Computed properties of V3Sb2Se3 (P-62m)

V3Sb2Se3 was modelled from V3As2Se3 (P-62m; itself a randomly generated crystal) by replacing As by Sb.

How was it computed?
PBEsol: plane-wave DFT (Quantum ESPRESSO), gave the structure
SevenNet-0: machine-learned potential, relaxed for itself

Computing times, on virtual CPUs of a shared server
Method | k-points | One run
PBEsol (Quantum ESPRESSO) | 6×6×11 | 1.9 min on 8 CPUs
SevenNet-0 | n/a | under 1 s on 1 CPU
One run is the wall time to compute the 8-atom cell from scratch, at fixed geometry with those k-points, plus any analysis of its bands, orbitals and charges, which differs between methods.

The density of states is a broadened average over interpolated bands, and can be 20% or more from the value at the Fermi level itself. The spins were started parallel, and another order may lie lower.

What does the calculation predict?
Property | PBEsol | SevenNet-0
Formation energy (eV/atom) | −0.185 | −0.134
Spin moment per atom (μB) | 0.45 | n/a
Volume per atom (Å³) | 19.44 | 21.21
Density of states at E_F (states/eV per atom) | 0.77 | n/a

It has no band gap in PBEsol, and the states at the Fermi level are mainly V d.

What is known of its stability?
At 0 K, SevenNet-0 finds it unstable, with imaginary vibration at the zone centre (down to 35i cm⁻¹).

Where are the atoms?
The crystal is hexagonal (P-62m). Its primitive cell in POSCAR format:
V3Sb2Se3
1.0
3.5813 -6.203 0
3.5813 6.203 0
0 0 3.4998
V Sb Se
3 2 3
Direct
0 0.3888 0.5
0.6112 0.6112 0.5
0.3888 0 0.5
0.6667 0.3333 0
0.3333 0.6667 0
0.7361 0 0.5
0 0.7361 0.5
0.2639 0.2639 0.5